Relaxed structures from a DFT study of gaseous HfCp2(NH2); name: amidobis(cyclopentadienyl)hafnium

They can include metastable forms and fragments. An ion may have rearranged or come apart. Learned potentials proposed many of the starting structures.

The neutral form of HfCp2(NH2) (10 C, 12 H, 1 Hf and 1 N atoms, doublet), relaxed in ωB97X-D3(BJ):
24
pbc="F F F"
Hf 0.14 -0.258 0.123
C 1.65 1.464 -0.806
C 2.403 0.814 0.211
C 1.79 1.075 1.456
C 0.647 1.892 1.231
C 0.579 2.152 -0.167
H 1.89 1.485 -1.869
H 3.281 0.189 0.047
H 2.112 0.687 2.422
H -0.013 2.298 1.997
H -0.163 2.776 -0.664
C -2.33 -0.204 0.206
C -1.986 -1.584 0.155
C -1.372 -1.845 -1.089
C -1.326 -0.632 -1.831
C -1.943 0.375 -1.036
H -2.854 0.297 1.019
H -2.138 -2.305 0.959
H -0.968 -2.804 -1.416
H -0.95 -0.515 -2.847
H -2.1 1.412 -1.331
N 1.043 -1.935 0.923
H 1.945 -1.963 1.38
H 0.663 -2.871 0.927

The cation of HfCp2(NH2) (10 C, 12 H, 1 Hf and 1 N atoms, charge +1, singlet), relaxed in ωB97X-D3(BJ):
24
pbc="F F F"
Hf 0.145 -0.265 0.119
C 1.64 1.459 -0.798
C 2.378 0.771 0.21
C 1.759 1.027 1.458
C 0.635 1.874 1.226
C 0.582 2.16 -0.163
H 1.878 1.484 -1.863
H 3.268 0.162 0.046
H 2.086 0.651 2.428
H -0.035 2.273 1.99
H -0.144 2.806 -0.656
C -2.31 -0.187 0.198
C -1.946 -1.565 0.182
C -1.332 -1.841 -1.065
C -1.315 -0.635 -1.824
C -1.944 0.377 -1.053
H -2.826 0.332 1.008
H -2.117 -2.28 0.987
H -0.946 -2.807 -1.392
H -0.933 -0.522 -2.841
H -2.117 1.406 -1.366
N 1.025 -1.903 0.902
H 1.929 -1.936 1.354
H 0.641 -2.839 0.914
